Relaxed crystal structures

Zn2CrS4 (Fd-3m), relaxed in r2SCAN+rVV10:
{"group": "Fd-3m", "origin": 2, "cell": {"a": 10.02}, "sites": [["Zn", "16c", 0, 0, 0], ["Cr", "8b", 0.375, 0.375, 0.375], ["S", "32e", 0.2474, 0.2474, 0.2474]]}

Zn2CrS4 (Pnnm), relaxed in r2SCAN+rVV10:
{"group": "Pnnm", "cell": {"a": 5.19, "b": 13.371, "c": 3.635}, "sites": [["Cr", "2a", 0, 0, 0], ["S", "4g", 0.1924, 0.1668, 0], ["S", "4g", 0.7326, 0.0509, 0.5], ["Zn", "4g", 0.4586, 0.1878, 0.5]]}

Zn2CrS4 (Pmn21), relaxed in r2SCAN+rVV10:
{"group": "Pmn2_1", "cell": {"a": 3.68, "b": 10.449, "c": 13.268}, "sites": [["Cr", "2a", 0, 0.8924, 0], ["Cr", "2a", 0, 0.3589, -0.0267], ["S", "2a", 0, 0.9597, 0.4413], ["S", "2a", 0, 0.7882, 0.5264], ["S", "2a", 0, 0.2324, 0.5484], ["S", "2a", 0, 0.5082, 0.4391], ["S", "2a", 0, 0.9893, 0.1614], ["S", "2a", 0, 0.7781, 0.8343], ["S", "2a", 0, 0.2871, 0.8039], ["S", "2a", 0, 0.4484, 0.1514], ["Zn", "2a", 0, 0.8865, 0.6885], ["Zn", "2a", 0, 0.8385, 0.2837], ["Zn", "2a", 0, 0.4151, 0.6489], ["Zn", "2a", 0, 0.3573, 0.3139]]}

Zn2CrS4 (Cm), relaxed in r2SCAN+rVV10:
{"group": "Cm", "cell": {"a": 147.278, "b": 3.624, "c": 5.412, "beta": 92.66}, "sites": [["Cr", "2a", 0.0136, 0, 0.237], ["Cr", "2a", 0.0341, 0.5, 0.169], ["Cr", "2a", 0.0524, 0, 0.1663], ["Cr", "2a", 0.0727, 0.5, 0.2065], ["Cr", "2a", 0.0908, 0, 0.234], ["Cr", "2a", 0.1111, 0.5, 0.2829], ["Cr", "2a", 0.1294, 0, 0.3125], ["Cr", "2a", 0.1494, 0.5, 0.3483], ["Cr", "2a", 0.168, 0, 0.3419], ["Cr", "2a", 0.1882, 0.5, 0.2479], ["Cr", "2a", 0.2075, 0, 0.07], ["S", "2a", -0.0015, 0, 0.0201], ["S", "2a", 0.0188, 0.5, -0.0152], ["S", "2a", 0.0391, 0, -0.0821], ["S", "2a", 0.059, 0.5, -0.0483], ["S", "2a", 0.0783, 0, -0.0367], ["S", "2a", 0.0977, 0.5, 0.0217], ["S", "2a", 0.1168, 0, 0.0419], ["S", "2a", 0.136, 0.5, 0.0928], ["S", "2a", 0.1549, 0, 0.1008], ["S", "2a", 0.1734, 0.5, 0.0944], ["S", "2a", 0.192, 0, -0.0217], ["S", "2a", 0.2104, 0.5, -0.2106], ["S", "2a", 0.0097, 0.5, 0.499], ["S", "2a", 0.0283, 0, 0.4046], ["S", "2a", 0.047, 0.5, 0.4178], ["S", "2a", 0.0659, 0, 0.422], ["S", "2a", 0.0851, 0.5, 0.4771], ["S", "2a", 0.1042, 0, 0.4959], ["S", "2a", 0.1237, 0.5, 0.5537], ["S", "2a", 0.143, 0, 0.5686], ["S", "2a", 0.1632, 0.5, 0.5871], ["S", "2a", 0.1838, 0, 0.5034], ["S", "2a", 0.2041, 0.5, 0.3415], ["S", "2a", 0.2242, 0, 0.1876], ["S", "2a", 0.2379, 0.5, 0.6915], ["S", "2a", 0.2505, 0, 0.2101], ["S", "2a", 0.2637, 0.5, 0.7255], ["S", "2a", 0.2766, 0, 0.2422], ["S", "2a", 0.2897, 0.5, 0.7582], ["S", "2a", 0.3027, 0, 0.2746], ["S", "2a", 0.3157, 0.5, 0.7907], ["S", "2a", 0.3288, 0, 0.307], ["S", "2a", 0.3418, 0.5, 0.8232], ["S", "2a", 0.3548, 0, 0.3395], ["S", "2a", 0.3678, 0.5, 0.8557], ["S", "2a", 0.3808, 0, 0.3719], ["S", "2a", 0.3939, 0.5, 0.8882], ["S", "2a", 0.4069, 0, 0.4043], ["S", "2a", 0.4199, 0.5, 0.9207], ["S", "2a", 0.4329, 0, 0.4367], ["S", "2a", 0.446, 0.5, 0.9533], ["S", "2a", 0.4589, 0, 0.4687], ["S", "2a", 0.4721, 0.5, 0.9862], ["S", "2a", 0.4847, 0, 0.4996], ["Zn", "2a", 0.2257, 0.5, -0.0689], ["Zn", "2a", 0.2374, 0, 0.4339], ["Zn", "2a", 0.2508, 0.5, -0.0499], ["Zn", "2a", 0.2636, 0, 0.4644], ["Zn", "2a", 0.2768, 0.5, -0.0186], ["Zn", "2a", 0.2897, 0, 0.4972], ["Zn", "2a", 0.3028, 0.5, 0.0137], ["Zn", "2a", 0.3158, 0, 0.5298], ["Zn", "2a", 0.3288, 0.5, 0.0461], ["Zn", "2a", 0.3418, 0, 0.5623], ["Zn", "2a", 0.3548, 0.5, 0.0786], ["Zn", "2a", 0.3678, 0, 0.5948], ["Zn", "2a", 0.3809, 0.5, 0.111], ["Zn", "2a", 0.3939, 0, 0.6273], ["Zn", "2a", 0.4069, 0.5, 0.1434], ["Zn", "2a", 0.4199, 0, 0.6597], ["Zn", "2a", 0.433, 0.5, 0.1758], ["Zn", "2a", 0.4459, 0, 0.6923], ["Zn", "2a", 0.4591, 0.5, 0.208], ["Zn", "2a", 0.4718, 0, 0.7251], ["Zn", "2a", 0.4854, 0.5, 0.2391], ["Zn", "2a", 0.4976, 0, 0.7573]]}

Zn2CrS4 (P1), relaxed in r2SCAN+rVV10:
{"group": "P1", "cell": {"a": 3.639, "b": 6.555, "c": 62.749, "alpha": 90.5, "beta": 90.73, "gamma": 73.83}, "sites": [["Cr", "1a", 0.996, 0.008, 0.0391], ["Cr", "1a", 0.6667, 0.6489, 0.0724], ["Cr", "1a", 0.0503, 0.9065, 0.1146], ["Cr", "1a", 0.7384, 0.5444, 0.1479], ["Cr", "1a", 0.1173, 0.8047, 0.19], ["Cr", "1a", 0.806, 0.4418, 0.2233], ["Cr", "1a", 0.1848, 0.7019, 0.2654], ["Cr", "1a", 0.8732, 0.3397, 0.2987], ["Cr", "1a", 0.2548, 0.5943, 0.3408], ["Cr", "1a", 0.9427, 0.233, 0.3742], ["Cr", "1a", 0.33, 0.4759, 0.4163], ["S", "1a", 0.6172, 0.7467, 0.0363], ["S", "1a", 0.678, 0.6505, 0.1114], ["S", "1a", 0.7447, 0.549, 0.1865], ["S", "1a", 0.812, 0.4465, 0.2616], ["S", "1a", 0.8815, 0.3396, 0.3366], ["S", "1a", 0.956, 0.2223, 0.411], ["S", "1a", 0.3585, 0.2663, 0.0396], ["S", "1a", 0.4217, 0.1639, 0.1157], ["S", "1a", 0.4891, 0.0612, 0.1913], ["S", "1a", 0.5571, 0.9576, 0.267], ["S", "1a", 0.6277, 0.8487, 0.3428], ["S", "1a", 0.7063, 0.7241, 0.4197], ["S", "1a", 0.2973, 0.3945, 0.0701], ["S", "1a", 0.3662, 0.2885, 0.1462], ["S", "1a", 0.4341, 0.1855, 0.2219], ["S", "1a", 0.5018, 0.0826, 0.2976], ["S", "1a", 0.5714, 0.9756, 0.3731], ["S", "1a", -0.0019, 0.0336, 0.0027], ["S", "1a", 0.0407, 0.9037, 0.0765], ["S", "1a", 0.1113, 0.7998, 0.1517], ["S", "1a", 0.1787, 0.6974, 0.2268], ["S", "1a", 0.246, 0.595, 0.302], ["S", "1a", 0.3164, 0.4862, 0.3771], ["S", "1a", 0.4084, 0.3347, 0.4521], ["S", "1a", 0.6791, 0.8034, 0.4783], ["S", "1a", -0.0459, 0.2651, 0.5047], ["S", "1a", 0.2294, 0.7258, 0.5311], ["S", "1a", 0.5044, 0.1872, 0.5574], ["S", "1a", 0.7794, 0.6485, 0.5838], ["S", "1a", 0.0544, 0.1098, 0.6102], ["S", "1a", 0.3294, 0.5711, 0.6365], ["S", "1a", 0.6045, 0.0323, 0.6629], ["S", "1a", 0.8796, 0.4936, 0.6892], ["S", "1a", 0.1547, 0.9549, 0.7156], ["S", "1a", 0.4296, 0.4162, 0.742], ["S", "1a", 0.7051, 0.8774, 0.7684], ["S", "1a", -0.0204, 0.3388, 0.7947], ["S", "1a", 0.256, 0.7999, 0.8212], ["S", "1a", 0.5288, 0.2614, 0.8473], ["S", "1a", 0.8084, 0.7223, 0.874], ["S", "1a", 0.075, 0.184, 0.8999], ["S", "1a", 0.3667, 0.6444, 0.927], ["S", "1a", 0.6165, 0.1068, 0.9523], ["S", "1a", 0.9493, 0.5661, 0.9803], ["Zn", "1a", 0.5861, -0.0249, 0.4451], ["Zn", "1a", 0.8601, 0.4398, 0.4722], ["Zn", "1a", 0.1341, 0.9023, 0.4988], ["Zn", "1a", 0.4097, 0.3626, 0.5251], ["Zn", "1a", 0.6846, 0.8241, 0.5515], ["Zn", "1a", -0.0404, 0.2853, 0.5778], ["Zn", "1a", 0.2346, 0.7467, 0.6042], ["Zn", "1a", 0.5097, 0.2079, 0.6306], ["Zn", "1a", 0.7847, 0.6692, 0.6569], ["Zn", "1a", 0.0598, 0.1305, 0.6833], ["Zn", "1a", 0.3348, 0.5918, 0.7096], ["Zn", "1a", 0.6101, 0.053, 0.7361], ["Zn", "1a", 0.8849, 0.5145, 0.7623], ["Zn", "1a", 0.1605, 0.9754, 0.7888], ["Zn", "1a", 0.4347, 0.4372, 0.815], ["Zn", "1a", 0.7116, 0.8978, 0.8416], ["Zn", "1a", -0.0164, 0.36, 0.8676], ["Zn", "1a", 0.2646, 0.8198, 0.8946], ["Zn", "1a", 0.5291, 0.2826, 0.9201], ["Zn", "1a", 0.8244, 0.7413, 0.9477], ["Zn", "1a", 0.0707, 0.2129, 0.9725], ["Zn", "1a", 0.4032, 0.6981, 0.9994]]}

Zn2CrS4 (R3m), relaxed in r2SCAN+rVV10:
{"group": "R3m", "cell": {"a": 7.256, "c": 34.79}, "sites": [["S", "3a", 0, 0, 0], ["S", "9b", 0.5171, 0.4829, -0.0032], ["Cr", "9b", 0.8364, 0.1636, 0.036], ["S", "3a", "2/3", "1/3", 0.071], ["S", "9b", 0.1602, 0.8398, 0.0702], ["Zn", "3a", "2/3", "1/3", 0.1367], ["Zn", "9b", 0.1733, 0.8267, 0.1363], ["S", "3a", "1/3", "2/3", 0.1656], ["S", "9b", 0.8343, 0.1657, 0.1605], ["Zn", "9b", 0.8322, 0.1678, 0.2269], ["S", "3a", 0, 0, 0.2496], ["S", "9b", 0.4919, 0.5081, 0.2494], ["Cr", "3a", "1/3", "2/3", 0.2843], ["Zn", "3a", 0, 0, 0.3154]]}

Zn2CrS4 (Cm), relaxed in r2SCAN+rVV10:
{"group": "Cm", "cell": {"a": 14.316, "b": 3.661, "c": 55.36, "beta": 85.14}, "sites": [["Cr", "2a", 0.9201, 0, 0.0394], ["Cr", "2a", 0.7179, 0.5, 0.0593], ["Cr", "2a", 0.7251, 0, 0.115], ["Cr", "2a", 0.5197, 0.5, 0.1331], ["Cr", "2a", 0.5276, 0, 0.1892], ["Cr", "2a", 0.3219, 0.5, 0.2069], ["Cr", "2a", 0.3288, 0, 0.2631], ["Cr", "2a", 0.1235, 0.5, 0.2807], ["Cr", "2a", 0.1271, 0, 0.3368], ["Cr", "2a", 0.9234, 0.5, 0.3544], ["Cr", "2a", 0.9097, 0, 0.4087], ["S", "2a", 0.8269, 0.5, 0.0241], ["S", "2a", 0.6355, 0.5, 0.0996], ["S", "2a", 0.4386, 0.5, 0.1733], ["S", "2a", 0.2406, 0.5, 0.2468], ["S", "2a", 0.0409, 0.5, 0.3198], ["S", "2a", 0.8331, 0.5, 0.3907], ["S", "2a", 0.0012, 0.5, 0.0581], ["S", "2a", 0.807, 0.5, 0.1328], ["S", "2a", 0.6087, 0.5, 0.2072], ["S", "2a", 0.409, 0.5, 0.2813], ["S", "2a", 0.2058, 0.5, 0.3552], ["S", "2a", -0.005, 0.5, 0.428], ["S", "2a", 0.6368, 0, 0.0425], ["S", "2a", 0.4392, 0, 0.1151], ["S", "2a", 0.2405, 0, 0.1891], ["S", "2a", 0.0407, 0, 0.2632], ["S", "2a", 0.8381, 0, 0.3376], ["S", "2a", 0.0318, 0, 0.0079], ["S", "2a", 0.8067, 0, 0.0752], ["S", "2a", 0.6087, 0, 0.1491], ["S", "2a", 0.4109, 0, 0.2228], ["S", "2a", 0.2124, 0, 0.2964], ["S", "2a", 0.0119, 0, 0.37], ["S", "2a", 0.7793, 0, 0.4401], ["S", "2a", 0.8694, 0.5, 0.4942], ["S", "2a", 0.962, 0, 0.5446], ["S", "2a", 0.0541, 0.5, 0.5975], ["S", "2a", 0.1472, 0, 0.6501], ["S", "2a", 0.2403, 0.5, 0.703], ["S", "2a", 0.3337, 0, 0.756], ["S", "2a", 0.4271, 0.5, 0.8091], ["S", "2a", 0.521, 0, 0.8623], ["S", "2a", 0.6145, 0.5, 0.9158], ["S", "2a", 0.7104, 0, 0.9694], ["S", "2a", 0.104, 0, 0.4808], ["S", "2a", 0.1946, 0.5, 0.5358], ["S", "2a", 0.2899, 0, 0.5888], ["S", "2a", 0.383, 0.5, 0.6422], ["S", "2a", 0.4766, 0, 0.6952], ["S", "2a", 0.5698, 0.5, 0.7483], ["S", "2a", 0.663, 0, 0.8012], ["S", "2a", 0.7557, 0.5, 0.854], ["S", "2a", 0.8483, 0, 0.9064], ["S", "2a", 0.9374, 0.5, 0.9586], ["Zn", "2a", 0.8561, 0.5, 0.4539], ["Zn", "2a", 0.9579, 0, 0.5029], ["Zn", "2a", 0.0457, 0.5, 0.556], ["Zn", "2a", 0.1394, 0, 0.6084], ["Zn", "2a", 0.232, 0.5, 0.6614], ["Zn", "2a", 0.3253, 0, 0.7143], ["Zn", "2a", 0.4186, 0.5, 0.7674], ["Zn", "2a", 0.5122, 0, 0.8205], ["Zn", "2a", 0.6058, 0.5, 0.8739], ["Zn", "2a", 0.7004, 0, 0.9273], ["Zn", "2a", 0.793, 0.5, 0.9821], ["Zn", "2a", 0.1161, 0.5, 0.4541], ["Zn", "2a", 0.2136, 0, 0.5102], ["Zn", "2a", 0.3098, 0.5, 0.5632], ["Zn", "2a", 0.4031, 0, 0.6167], ["Zn", "2a", 0.4969, 0.5, 0.6698], ["Zn", "2a", 0.5903, 0, 0.7229], ["Zn", "2a", 0.6836, 0.5, 0.7758], ["Zn", "2a", 0.7766, 0, 0.8287], ["Zn", "2a", 0.8698, 0.5, 0.8813], ["Zn", "2a", 0.9612, 0, 0.9338], ["Zn", "2a", 0.054, 0.5, 0.9846]]}

Zn2CrS4 (C2/m), relaxed in r2SCAN+rVV10:
{"group": "C2/m", "cell": {"a": 6.381, "b": 3.689, "c": 11.567, "beta": 104.36}, "sites": [["Zn", "4i", 0.1754, 0, 0.6849], ["Cr", "2a", 0, 0, 0], ["S", "4i", 0.2859, 0, 0.8913], ["S", "4i", 0.4788, 0, 0.6139]]}

Zn2CrS4 (C2/m), relaxed in r2SCAN+rVV10:
{"group": "C2/m", "cell": {"a": 12.977, "b": 3.649, "c": 14.056, "beta": 120.85}, "sites": [["Cr", "4i", 0.7069, 0, 0.0835], ["S", "4i", 0.0776, 0, 0.0778], ["S", "4i", 0.344, 0, 0.104], ["S", "4i", 0.8109, 0, 0.2871], ["S", "4i", 0.6174, 0, 0.4393], ["Zn", "4i", 0.4253, 0, 0.2974], ["Zn", "4i", 0.8024, 0, 0.4435]]}

Zn2CrS4 (P21/m), relaxed in r2SCAN+rVV10:
{"group": "P2_1/m", "cell": {"a": 6.438, "b": 3.674, "c": 22.723, "beta": 93.28}, "sites": [["Zn", "2e", 0.0417, 0.25, 0.3435], ["Zn", "2e", 0.169, 0.25, 0.8025], ["Zn", "2e", 0.3675, 0.25, 0.2134], ["Zn", "2e", 0.439, 0.25, 0.6537], ["Cr", "2e", 0.4776, 0.25, 0.0621], ["Cr", "2e", 0.7516, 0.25, 0.5011], ["S", "2e", 0.0672, 0.25, 0.4457], ["S", "2e", 0.1262, 0.25, 0.6973], ["S", "2e", 0.3136, 0.25, 0.968], ["S", "2e", 0.3766, 0.25, 0.3134], ["S", "2e", 0.4237, 0.25, 0.5522], ["S", "2e", 0.6588, 0.25, 0.1622], ["S", "2e", 0.766, 0.25, 0.9144], ["S", "2e", 0.8177, 0.25, 0.824]]}
